Relaxed structures from a DFT study of the Cu adatom on Al/Cu-terminated θ-CuAl2(101)

They can include metastable forms and reference structures, such as a clean host or a free molecule. Learned potentials proposed many of the starting structures, and made any amorphous part.

A slab (Al132Cu61), relaxed in r2SCAN with the first 108 atoms held:
193
Lattice="11.0825 -14.1902 0 12.1128 9.4601 0 0 0 24" pbc="T T F"
Al 13.085 -11.414 6.5
Al 9.391 -6.684 6.5
Al 14.266 -6.684 6.5
Al 19.141 -6.684 6.5
Al 5.697 -1.954 6.5
Al 10.572 -1.953 6.5
Al 15.447 -1.953 6.5
Al 20.323 -1.953 6.5
Al 6.878 2.777 6.5
Al 11.753 2.777 6.5
Al 16.628 2.777 6.5
Al 12.934 7.507 6.5
Cu 8.13 -8.881 6.84
Cu 13.005 -8.881 6.84
Cu 4.436 -4.151 6.84
Cu 9.311 -4.151 6.84
Cu 14.186 -4.151 6.84
Cu 19.061 -4.151 6.84
Cu 0.741 0.579 6.84
Cu 5.617 0.579 6.84
Cu 10.492 0.579 6.84
Cu 15.367 0.579 6.84
Cu 6.798 5.309 6.84
Cu 11.673 5.309 6.84
Al 10.567 -9.572 7.18
Al 15.443 -9.572 7.18
Al 6.873 -4.842 7.18
Al 11.748 -4.842 7.18
Al 16.624 -4.842 7.18
Al 21.499 -4.842 7.18
Al 3.179 -0.112 7.18
Al 8.054 -0.112 7.18
Al 12.93 -0.112 7.18
Al 17.805 -0.112 7.18
Al 9.235 4.618 7.18
Al 14.111 4.618 7.18
Al 10.567 -11.998 8.374
Al 6.873 -7.267 8.374
Al 11.748 -7.267 8.374
Al 16.624 -7.267 8.374
Al 3.179 -2.537 8.374
Al 8.054 -2.537 8.374
Al 12.93 -2.537 8.374
Al 17.805 -2.537 8.374
Al 4.36 2.193 8.374
Al 9.235 2.193 8.374
Al 14.111 2.193 8.374
Al 10.417 6.923 8.374
Cu 9.311 -7.959 8.714
Cu 14.186 -7.959 8.714
Cu 5.617 -3.229 8.714
Cu 10.492 -3.229 8.714
Cu 15.367 -3.229 8.714
Cu 20.242 -3.229 8.714
Cu 1.923 1.502 8.714
Cu 6.798 1.501 8.714
Cu 11.673 1.501 8.714
Cu 16.548 1.501 8.714
Cu 7.979 6.232 8.714
Cu 12.854 6.232 8.714
Al 8.05 -10.156 9.055
Al 12.925 -10.156 9.055
Al 4.355 -5.426 9.055
Al 9.231 -5.426 9.055
Al 14.106 -5.426 9.055
Al 18.981 -5.426 9.055
Al 0.661 -0.696 9.055
Al 5.537 -0.696 9.055
Al 10.412 -0.696 9.055
Al 15.287 -0.696 9.055
Al 6.718 4.034 9.055
Al 11.593 4.034 9.055
Al 10.572 -9.569 10.248
Al 15.447 -9.569 10.248
Al 6.878 -4.839 10.248
Al 11.753 -4.839 10.248
Al 16.628 -4.839 10.248
Al 21.504 -4.839 10.248
Al 3.184 -0.109 10.248
Al 8.059 -0.109 10.248
Al 12.934 -0.109 10.248
Al 17.81 -0.109 10.248
Al 9.24 4.621 10.248
Al 14.115 4.622 10.248
Cu 9.311 -11.766 10.588
Cu 5.617 -7.036 10.588
Cu 10.492 -7.036 10.588
Cu 15.367 -7.036 10.588
Cu 1.923 -2.306 10.588
Cu 6.798 -2.306 10.588
Cu 11.673 -2.306 10.588
Cu 16.548 -2.306 10.588
Cu 3.104 2.424 10.588
Cu 7.979 2.424 10.588
Cu 12.854 2.424 10.588
Cu 9.16 7.154 10.588
Al 11.749 -12.457 10.929
Al 8.054 -7.727 10.929
Al 12.93 -7.727 10.929
Al 17.805 -7.727 10.929
Al 4.36 -2.997 10.929
Al 9.236 -2.997 10.929
Al 14.111 -2.997 10.929
Al 18.986 -2.997 10.929
Al 5.541 1.733 10.929
Al 10.417 1.733 10.929
Al 15.292 1.733 10.929
Al 11.598 6.463 10.929
Al 8.104 -10.174 12.206
Al 12.96 -10.161 12.191
Al 19.031 -5.45 12.21
Al 4.407 -5.434 12.204
Al 9.274 -5.447 12.199
Al 14.161 -5.441 12.201
Al 5.575 -0.751 12.206
Al 0.716 -0.705 12.209
Al 10.47 -0.711 12.206
Al 15.34 -0.713 12.202
Al 6.776 4.02 12.229
Al 11.652 4.017 12.211
Al 10.545 -8.377 12.644
Al 15.43 -8.377 12.64
Cu 6.813 -6.096 12.644
Cu 11.685 -6.092 12.639
Cu 21.443 -6.096 12.645
Al 6.846 -3.65 12.645
Al 11.758 -3.652 12.645
Al 16.622 -3.657 12.645
Cu 3.12 -1.369 12.646
Cu 12.879 -1.364 12.647
Cu 17.75 -1.37 12.646
Al 3.136 1.084 12.649
Al 12.914 1.085 12.649
Al 17.805 1.076 12.645
Cu 9.204 3.371 12.642
Cu 14.06 3.365 12.648
Al 9.213 5.818 12.642
Cu 10.517 -10.827 12.657
Cu 15.367 -10.82 12.654
Cu 16.571 -6.106 12.652
Al 21.52 -3.651 12.652
Cu 7.991 -1.372 12.666
Al 8.159 1.061 12.666
Al 14.122 5.813 12.651
Al 5.691 1.651 13.529
Al 11.835 -12.446 13.849
Al 17.841 -7.769 13.827
Al 8.122 -7.747 13.787
Al 12.992 -7.739 13.768
Al 4.438 -2.983 13.829
Al 9.319 -3.041 13.756
Al 14.193 -3.02 13.782
Al 19.07 -3.028 13.767
Al 10.502 1.73 13.842
Al 15.374 1.704 13.769
Al 11.672 6.441 13.773
Cu 14.302 -9.491 14.623
Cu 8.105 4.688 14.644
Cu 9.432 -9.493 14.679
Cu 5.742 -4.76 14.679
Cu 10.626 -4.771 14.682
Cu 15.5 -4.773 14.677
Cu 20.378 -4.766 14.681
Cu 2.062 -0.038 14.651
Cu 6.96 -0.023 14.744
Cu 11.822 -0.027 14.696
Cu 16.684 -0.035 14.682
Cu 12.985 4.703 14.678
Al 11.691 8.969 14.849
Al 11.832 -9.927 14.868
Al 8.139 -5.224 14.853
Al 13.019 -5.223 14.851
Al 17.896 -5.228 14.852
Al 9.358 -0.536 14.851
Al 14.21 -0.5 14.855
Al 19.072 -0.504 14.854
Al 4.475 -0.438 14.916
Al 5.607 4.13 14.925
Al 15.378 4.232 14.854
Al 10.501 4.253 14.865
Al 5.65 -7.161 15.049
Al 6.869 -2.442 15.046
Al 11.709 -2.433 15.042
Al 16.593 -2.438 15.048
Al 9.182 7.024 15.044
Al 9.339 -11.892 15.056
Al 10.52 -7.169 15.053
Al 15.374 -7.18 15.063
Al 1.944 -2.426 15.057
Al 3.28 2.29 15.083
Al 7.969 2.299 15.106
Al 12.924 2.301 15.059
Cu 5.591 1.756 15.888

A slab (Al132Cu61), relaxed in r2SCAN with the first 108 atoms held:
193
Lattice="11.0825 -14.1902 0 12.1128 9.4601 0 0 0 24" pbc="T T F"
Al 13.085 -11.414 6.5
Al 9.391 -6.684 6.5
Al 14.266 -6.684 6.5
Al 19.141 -6.684 6.5
Al 5.697 -1.954 6.5
Al 10.572 -1.953 6.5
Al 15.447 -1.953 6.5
Al 20.323 -1.953 6.5
Al 6.878 2.777 6.5
Al 11.753 2.777 6.5
Al 16.628 2.777 6.5
Al 12.934 7.507 6.5
Cu 8.13 -8.881 6.84
Cu 13.005 -8.881 6.84
Cu 4.436 -4.151 6.84
Cu 9.311 -4.151 6.84
Cu 14.186 -4.151 6.84
Cu 19.061 -4.151 6.84
Cu 0.741 0.579 6.84
Cu 5.617 0.579 6.84
Cu 10.492 0.579 6.84
Cu 15.367 0.579 6.84
Cu 6.798 5.309 6.84
Cu 11.673 5.309 6.84
Al 10.567 -9.572 7.18
Al 15.443 -9.572 7.18
Al 6.873 -4.842 7.18
Al 11.748 -4.842 7.18
Al 16.624 -4.842 7.18
Al 21.499 -4.842 7.18
Al 3.179 -0.112 7.18
Al 8.054 -0.112 7.18
Al 12.93 -0.112 7.18
Al 17.805 -0.112 7.18
Al 9.235 4.618 7.18
Al 14.111 4.618 7.18
Al 10.567 -11.998 8.374
Al 6.873 -7.267 8.374
Al 11.748 -7.267 8.374
Al 16.624 -7.267 8.374
Al 3.179 -2.537 8.374
Al 8.054 -2.537 8.374
Al 12.93 -2.537 8.374
Al 17.805 -2.537 8.374
Al 4.36 2.193 8.374
Al 9.235 2.193 8.374
Al 14.111 2.193 8.374
Al 10.417 6.923 8.374
Cu 9.311 -7.959 8.714
Cu 14.186 -7.959 8.714
Cu 5.617 -3.229 8.714
Cu 10.492 -3.229 8.714
Cu 15.367 -3.229 8.714
Cu 20.242 -3.229 8.714
Cu 1.923 1.502 8.714
Cu 6.798 1.501 8.714
Cu 11.673 1.501 8.714
Cu 16.548 1.501 8.714
Cu 7.979 6.232 8.714
Cu 12.854 6.232 8.714
Al 8.05 -10.156 9.055
Al 12.925 -10.156 9.055
Al 4.355 -5.426 9.055
Al 9.231 -5.426 9.055
Al 14.106 -5.426 9.055
Al 18.981 -5.426 9.055
Al 0.661 -0.696 9.055
Al 5.537 -0.696 9.055
Al 10.412 -0.696 9.055
Al 15.287 -0.696 9.055
Al 6.718 4.034 9.055
Al 11.593 4.034 9.055
Al 10.572 -9.569 10.248
Al 15.447 -9.569 10.248
Al 6.878 -4.839 10.248
Al 11.753 -4.839 10.248
Al 16.628 -4.839 10.248
Al 21.504 -4.839 10.248
Al 3.184 -0.109 10.248
Al 8.059 -0.109 10.248
Al 12.934 -0.109 10.248
Al 17.81 -0.109 10.248
Al 9.24 4.621 10.248
Al 14.115 4.622 10.248
Cu 9.311 -11.766 10.588
Cu 5.617 -7.036 10.588
Cu 10.492 -7.036 10.588
Cu 15.367 -7.036 10.588
Cu 1.923 -2.306 10.588
Cu 6.798 -2.306 10.588
Cu 11.673 -2.306 10.588
Cu 16.548 -2.306 10.588
Cu 3.104 2.424 10.588
Cu 7.979 2.424 10.588
Cu 12.854 2.424 10.588
Cu 9.16 7.154 10.588
Al 11.749 -12.457 10.929
Al 8.054 -7.727 10.929
Al 12.93 -7.727 10.929
Al 17.805 -7.727 10.929
Al 4.36 -2.997 10.929
Al 9.236 -2.997 10.929
Al 14.111 -2.997 10.929
Al 18.986 -2.997 10.929
Al 5.541 1.733 10.929
Al 10.417 1.733 10.929
Al 15.292 1.733 10.929
Al 11.598 6.463 10.929
Al 8.124 -10.153 12.207
Al 12.976 -10.216 12.208
Al 4.412 -5.439 12.203
Al 9.279 -5.434 12.198
Al 14.188 -5.433 12.225
Al 19.043 -5.448 12.229
Al 0.715 -0.71 12.202
Al 5.59 -0.728 12.196
Al 10.476 -0.711 12.205
Al 15.347 -0.714 12.206
Al 6.776 4.028 12.211
Al 11.637 4.021 12.201
Cu 10.523 -10.832 12.64
Al 10.521 -8.373 12.643
Cu 11.69 -6.09 12.619
Cu 16.611 -6.084 12.631
Al 11.767 -3.655 12.64
Al 21.533 -3.654 12.644
Al 6.858 -3.648 12.644
Al 16.64 -3.636 12.635
Cu 3.121 -1.374 12.644
Cu 8.004 -1.373 12.643
Cu 12.884 -1.365 12.641
Cu 17.764 -1.356 12.643
Al 3.17 1.065 12.637
Al 8.095 1.069 12.643
Al 12.934 1.08 12.642
Cu 4.309 3.337 12.646
Cu 9.182 3.378 12.646
Cu 14.057 3.365 12.641
Al 14.097 5.808 12.646
Cu 10.362 8.089 12.646
Al 15.562 -8.419 12.664
Cu 6.83 -6.094 12.655
Al 17.854 1.084 12.653
Al 9.132 5.84 12.657
Al 13.058 -7.82 13.557
Al 5.652 1.667 13.73
Al 11.852 -12.467 13.808
Al 4.425 -3.017 13.791
Al 9.323 -3.025 13.765
Al 14.172 -3.016 13.807
Al 19.102 -2.998 13.757
Al 10.511 1.721 13.788
Al 15.39 1.709 13.754
Al 11.654 6.422 13.769
Al 8.169 -7.682 13.872
Al 17.77 -7.677 14.018
Cu 10.64 -4.793 14.624
Cu 15.54 -4.717 14.627
Cu 9.464 -9.475 14.654
Cu 14.324 -9.528 14.73
Cu 15.17 -7.099 14.702
Cu 5.733 -4.765 14.675
Cu 20.415 -4.727 14.681
Cu 2.074 -0.04 14.686
Cu 6.959 -0.046 14.683
Cu 11.816 -0.041 14.672
Cu 16.698 -0.028 14.674
Cu 8.08 4.724 14.687
Cu 12.966 4.679 14.673
Al 9.346 -0.501 14.849
Al 19.099 -0.472 14.846
Al 5.635 4.135 14.846
Al 15.365 4.232 14.849
Al 11.846 -9.941 14.899
Al 13.051 -5.326 14.875
Al 8.141 -5.174 14.874
Al 17.928 -5.14 14.883
Al 4.472 -0.498 14.85
Al 14.212 -0.477 14.851
Al 10.476 4.239 14.855
Al 11.71 8.946 14.852
Al 9.382 -11.866 15.042
Al 1.93 -2.442 15.048
Al 6.837 -2.444 15.047
Al 16.6 -2.424 15.039
Al 3.23 2.252 15.036
Al 8.031 2.307 15.03
Al 5.659 -7.159 15.058
Al 10.765 -7.203 15.101
Al 11.704 -2.449 15.053
Al 12.923 2.278 15.055
Al 9.192 7.061 15.053
Al 13.279 -7.825 16.236

A slab (Al132Cu61), relaxed in r2SCAN with the first 108 atoms held:
193
Lattice="11.0825 -14.1902 0 12.1128 9.4601 0 0 0 24" pbc="T T F"
Al 13.085 -11.414 6.5
Al 9.391 -6.684 6.5
Al 14.266 -6.684 6.5
Al 19.141 -6.684 6.5
Al 5.697 -1.954 6.5
Al 10.572 -1.953 6.5
Al 15.447 -1.953 6.5
Al 20.323 -1.953 6.5
Al 6.878 2.777 6.5
Al 11.753 2.777 6.5
Al 16.628 2.777 6.5
Al 12.934 7.507 6.5
Cu 8.13 -8.881 6.84
Cu 13.005 -8.881 6.84
Cu 4.436 -4.151 6.84
Cu 9.311 -4.151 6.84
Cu 14.186 -4.151 6.84
Cu 19.061 -4.151 6.84
Cu 0.741 0.579 6.84
Cu 5.617 0.579 6.84
Cu 10.492 0.579 6.84
Cu 15.367 0.579 6.84
Cu 6.798 5.309 6.84
Cu 11.673 5.309 6.84
Al 10.567 -9.572 7.18
Al 15.443 -9.572 7.18
Al 6.873 -4.842 7.18
Al 11.748 -4.842 7.18
Al 16.624 -4.842 7.18
Al 21.499 -4.842 7.18
Al 3.179 -0.112 7.18
Al 8.054 -0.112 7.18
Al 12.93 -0.112 7.18
Al 17.805 -0.112 7.18
Al 9.235 4.618 7.18
Al 14.111 4.618 7.18
Al 10.567 -11.998 8.374
Al 6.873 -7.267 8.374
Al 11.748 -7.267 8.374
Al 16.624 -7.267 8.374
Al 3.179 -2.537 8.374
Al 8.054 -2.537 8.374
Al 12.93 -2.537 8.374
Al 17.805 -2.537 8.374
Al 4.36 2.193 8.374
Al 9.235 2.193 8.374
Al 14.111 2.193 8.374
Al 10.417 6.923 8.374
Cu 9.311 -7.959 8.714
Cu 14.186 -7.959 8.714
Cu 5.617 -3.229 8.714
Cu 10.492 -3.229 8.714
Cu 15.367 -3.229 8.714
Cu 20.242 -3.229 8.714
Cu 1.923 1.502 8.714
Cu 6.798 1.501 8.714
Cu 11.673 1.501 8.714
Cu 16.548 1.501 8.714
Cu 7.979 6.232 8.714
Cu 12.854 6.232 8.714
Al 8.05 -10.156 9.055
Al 12.925 -10.156 9.055
Al 4.355 -5.426 9.055
Al 9.231 -5.426 9.055
Al 14.106 -5.426 9.055
Al 18.981 -5.426 9.055
Al 0.661 -0.696 9.055
Al 5.537 -0.696 9.055
Al 10.412 -0.696 9.055
Al 15.287 -0.696 9.055
Al 6.718 4.034 9.055
Al 11.593 4.034 9.055
Al 10.572 -9.569 10.248
Al 15.447 -9.569 10.248
Al 6.878 -4.839 10.248
Al 11.753 -4.839 10.248
Al 16.628 -4.839 10.248
Al 21.504 -4.839 10.248
Al 3.184 -0.109 10.248
Al 8.059 -0.109 10.248
Al 12.934 -0.109 10.248
Al 17.81 -0.109 10.248
Al 9.24 4.621 10.248
Al 14.115 4.622 10.248
Cu 9.311 -11.766 10.588
Cu 5.617 -7.036 10.588
Cu 10.492 -7.036 10.588
Cu 15.367 -7.036 10.588
Cu 1.923 -2.306 10.588
Cu 6.798 -2.306 10.588
Cu 11.673 -2.306 10.588
Cu 16.548 -2.306 10.588
Cu 3.104 2.424 10.588
Cu 7.979 2.424 10.588
Cu 12.854 2.424 10.588
Cu 9.16 7.154 10.588
Al 11.749 -12.457 10.929
Al 8.054 -7.727 10.929
Al 12.93 -7.727 10.929
Al 17.805 -7.727 10.929
Al 4.36 -2.997 10.929
Al 9.236 -2.997 10.929
Al 14.111 -2.997 10.929
Al 18.986 -2.997 10.929
Al 5.541 1.733 10.929
Al 10.417 1.733 10.929
Al 15.292 1.733 10.929
Al 11.598 6.463 10.929
Al 8.116 -10.173 12.208
Al 12.959 -10.164 12.211
Al 4.401 -5.439 12.2
Al 9.272 -5.449 12.196
Al 14.16 -5.441 12.199
Al 19.041 -5.448 12.206
Al 5.579 -0.753 12.204
Al 0.732 -0.697 12.214
Al 10.473 -0.711 12.21
Al 15.341 -0.712 12.199
Al 6.784 4.036 12.212
Al 11.645 4.021 12.209
Cu 15.399 -10.809 12.579
Al 10.534 -8.381 12.643
Al 15.41 -8.376 12.64
Cu 6.805 -6.09 12.634
Cu 11.683 -6.095 12.638
Cu 16.573 -6.105 12.641
Al 11.765 -3.657 12.643
Al 16.634 -3.659 12.642
Al 6.848 -3.648 12.644
Cu 3.129 -1.381 12.611
Cu 12.885 -1.37 12.645
Cu 17.757 -1.367 12.639
Al 3.095 1.091 12.648
Al 12.912 1.082 12.648
Al 17.786 1.08 12.644
Cu 9.203 3.366 12.628
Cu 14.052 3.363 12.648
Al 9.205 5.818 12.642
Al 14.108 5.811 12.647
Cu 10.369 8.099 12.643
Cu 10.541 -10.842 12.676
Al 21.61 -3.648 12.661
Cu 7.997 -1.377 12.665
Al 8.166 1.05 12.66
Al 5.687 1.654 13.55
Al 19.097 -3.026 13.737
Al 17.822 -7.763 13.829
Al 8.097 -7.732 13.778
Al 12.992 -7.737 13.777
Al 4.436 -2.994 13.814
Al 9.327 -3.043 13.755
Al 14.21 -3.03 13.777
Al 15.364 1.701 13.772
Al 11.66 6.442 13.783
Al 10.5 1.734 13.852
Al 11.968 -12.293 14.072
Cu 14.233 -9.586 14.557
Cu 9.366 -9.498 14.646
Cu 2.025 -0.102 14.58
Cu 8.075 4.683 14.626
Cu 5.742 -4.762 14.68
Cu 10.633 -4.773 14.682
Cu 15.512 -4.793 14.675
Cu 20.396 -4.756 14.662
Cu 16.663 -0.05 14.674
Cu 11.814 -0.039 14.682
Cu 12.969 4.693 14.674
Al 17.914 -5.214 14.842
Al 9.35 -0.536 14.846
Al 19.044 -0.503 14.846
Cu 6.943 -0.012 14.783
Cu 3.533 2.104 14.836
Al 15.371 4.232 14.847
Al 11.702 9.012 14.839
Al 11.748 -9.797 14.932
Al 8.141 -5.218 14.85
Al 13.027 -5.224 14.852
Al 14.199 -0.508 14.853
Al 4.429 -0.45 14.872
Al 5.546 4.118 14.857
Al 10.475 4.251 14.86
Al 10.489 -7.167 15.044
Al 16.621 -2.458 15.046
Al 6.871 -2.44 15.04
Al 11.732 -2.444 15.041
Al 9.16 7.034 15.04
Al 9.371 -11.89 15.056
Al 5.626 -7.165 15.052
Al 15.343 -7.216 15.067
Al 1.947 -2.459 15.063
Al 8.015 2.303 15.093
Al 12.925 2.291 15.061
Al 5.617 1.647 16.252

A slab (Al132Cu61), relaxed in r2SCAN with the first 108 atoms held:
193
Lattice="11.0825 -14.1902 0 12.1128 9.4601 0 0 0 24" pbc="T T F"
Al 13.085 -11.414 6.5
Al 9.391 -6.684 6.5
Al 14.266 -6.684 6.5
Al 19.141 -6.684 6.5
Al 5.697 -1.954 6.5
Al 10.572 -1.953 6.5
Al 15.447 -1.953 6.5
Al 20.323 -1.953 6.5
Al 6.878 2.777 6.5
Al 11.753 2.777 6.5
Al 16.628 2.777 6.5
Al 12.934 7.507 6.5
Cu 8.13 -8.881 6.84
Cu 13.005 -8.881 6.84
Cu 4.436 -4.151 6.84
Cu 9.311 -4.151 6.84
Cu 14.186 -4.151 6.84
Cu 19.061 -4.151 6.84
Cu 0.741 0.579 6.84
Cu 5.617 0.579 6.84
Cu 10.492 0.579 6.84
Cu 15.367 0.579 6.84
Cu 6.798 5.309 6.84
Cu 11.673 5.309 6.84
Al 10.567 -9.572 7.18
Al 15.443 -9.572 7.18
Al 6.873 -4.842 7.18
Al 11.748 -4.842 7.18
Al 16.624 -4.842 7.18
Al 21.499 -4.842 7.18
Al 3.179 -0.112 7.18
Al 8.054 -0.112 7.18
Al 12.93 -0.112 7.18
Al 17.805 -0.112 7.18
Al 9.235 4.618 7.18
Al 14.111 4.618 7.18
Al 10.567 -11.998 8.374
Al 6.873 -7.267 8.374
Al 11.748 -7.267 8.374
Al 16.624 -7.267 8.374
Al 3.179 -2.537 8.374
Al 8.054 -2.537 8.374
Al 12.93 -2.537 8.374
Al 17.805 -2.537 8.374
Al 4.36 2.193 8.374
Al 9.235 2.193 8.374
Al 14.111 2.193 8.374
Al 10.417 6.923 8.374
Cu 9.311 -7.959 8.714
Cu 14.186 -7.959 8.714
Cu 5.617 -3.229 8.714
Cu 10.492 -3.229 8.714
Cu 15.367 -3.229 8.714
Cu 20.242 -3.229 8.714
Cu 1.923 1.502 8.714
Cu 6.798 1.501 8.714
Cu 11.673 1.501 8.714
Cu 16.548 1.501 8.714
Cu 7.979 6.232 8.714
Cu 12.854 6.232 8.714
Al 8.05 -10.156 9.055
Al 12.925 -10.156 9.055
Al 4.355 -5.426 9.055
Al 9.231 -5.426 9.055
Al 14.106 -5.426 9.055
Al 18.981 -5.426 9.055
Al 0.661 -0.696 9.055
Al 5.537 -0.696 9.055
Al 10.412 -0.696 9.055
Al 15.287 -0.696 9.055
Al 6.718 4.034 9.055
Al 11.593 4.034 9.055
Al 10.572 -9.569 10.248
Al 15.447 -9.569 10.248
Al 6.878 -4.839 10.248
Al 11.753 -4.839 10.248
Al 16.628 -4.839 10.248
Al 21.504 -4.839 10.248
Al 3.184 -0.109 10.248
Al 8.059 -0.109 10.248
Al 12.934 -0.109 10.248
Al 17.81 -0.109 10.248
Al 9.24 4.621 10.248
Al 14.115 4.622 10.248
Cu 9.311 -11.766 10.588
Cu 5.617 -7.036 10.588
Cu 10.492 -7.036 10.588
Cu 15.367 -7.036 10.588
Cu 1.923 -2.306 10.588
Cu 6.798 -2.306 10.588
Cu 11.673 -2.306 10.588
Cu 16.548 -2.306 10.588
Cu 3.104 2.424 10.588
Cu 7.979 2.424 10.588
Cu 12.854 2.424 10.588
Cu 9.16 7.154 10.588
Al 11.749 -12.457 10.929
Al 8.054 -7.727 10.929
Al 12.93 -7.727 10.929
Al 17.805 -7.727 10.929
Al 4.36 -2.997 10.929
Al 9.236 -2.997 10.929
Al 14.111 -2.997 10.929
Al 18.986 -2.997 10.929
Al 5.541 1.733 10.929
Al 10.417 1.733 10.929
Al 15.292 1.733 10.929
Al 11.598 6.463 10.929
Al 4.365 -5.451 12.137
Al 8.115 -10.206 12.154
Al 12.981 -10.161 12.199
Al 19.015 -5.45 12.187
Al 9.264 -5.412 12.212
Al 14.109 -5.427 12.21
Al 0.725 -0.714 12.198
Al 5.627 -0.708 12.195
Al 10.484 -0.69 12.194
Al 15.362 -0.709 12.197
Al 6.76 4.034 12.19
Al 11.638 4.044 12.165
Cu 10.53 -10.849 12.644
Cu 15.378 -10.786 12.62
Al 10.633 -8.401 12.644
Al 15.39 -8.345 12.641
Cu 6.837 -6.116 12.59
Cu 11.664 -6.075 12.634
Cu 16.535 -6.067 12.61
Cu 21.436 -6.085 12.631
Al 21.498 -3.653 12.642
Al 11.579 -3.606 12.642
Al 16.529 -3.638 12.639
Cu 8.121 -1.371 12.635
Cu 12.869 -1.373 12.635
Cu 17.765 -1.4 12.6
Al 3.25 1.05 12.639
Al 8.112 1.091 12.642
Al 13.111 1.061 12.643
Cu 14.064 3.339 12.649
Cu 9.189 3.392 12.621
Al 9.196 5.839 12.64
Al 14.04 5.8 12.644
Al 6.919 -3.661 12.743
Cu 3.133 -1.417 12.674
Al 17.789 1.069 12.651
Al 8.166 -7.865 13.664
Al 17.839 -7.701 13.738
Al 19.028 -3.072 13.741
Al 5.674 1.809 13.74
Al 10.641 1.791 13.708
Al 11.864 -12.502 13.75
Al 4.432 -3.182 13.832
Al 14.104 -3.018 13.825
Al 11.621 6.495 13.829
Al 12.99 -7.692 13.85
Al 15.612 1.95 14.06
Cu 6.396 -1.874 14.4
Cu 5.276 -5.504 14.58
Cu 10.403 -4.647 14.569
Cu 16.703 -0.14 14.575
Cu 11.902 0.014 14.638
Cu 12.781 4.619 14.577
Cu 8.033 4.756 14.642
Cu 9.515 -9.517 14.671
Cu 14.292 -9.488 14.659
Cu 15.403 -4.803 14.659
Cu 20.362 -4.771 14.674
Al 8.728 -2.864 14.684
Cu 2.087 -0.048 14.674
Al 11.873 -9.988 14.85
Al 8.002 -5.52 14.839
Al 12.841 -5.165 14.849
Al 17.835 -5.212 14.84
Al 19.152 -0.624 14.805
Al 4.488 -0.384 14.827
Al 14.28 -0.436 14.835
Al 9.433 -0.331 14.838
Cu 7.081 0.299 14.806
Al 5.591 4.32 14.847
Al 10.385 4.285 14.851
Al 11.69 9.002 14.858
Al 9.334 -11.911 15.034
Al 10.495 -7.09 14.998
Al 1.925 -2.445 15.033
Al 11.497 -2.369 15.004
Al 3.187 2.298 15.021
Al 8.206 2.406 15.028
Al 15.424 -7.192 15.079
Al 16.543 -2.511 15.067
Al 13.075 2.251 15.075
Al 15.074 4.384 15.051
Al 9.123 7.042 15.062
Al 6.034 -7.655 15.318
Al 6.314 -3.713 15.823
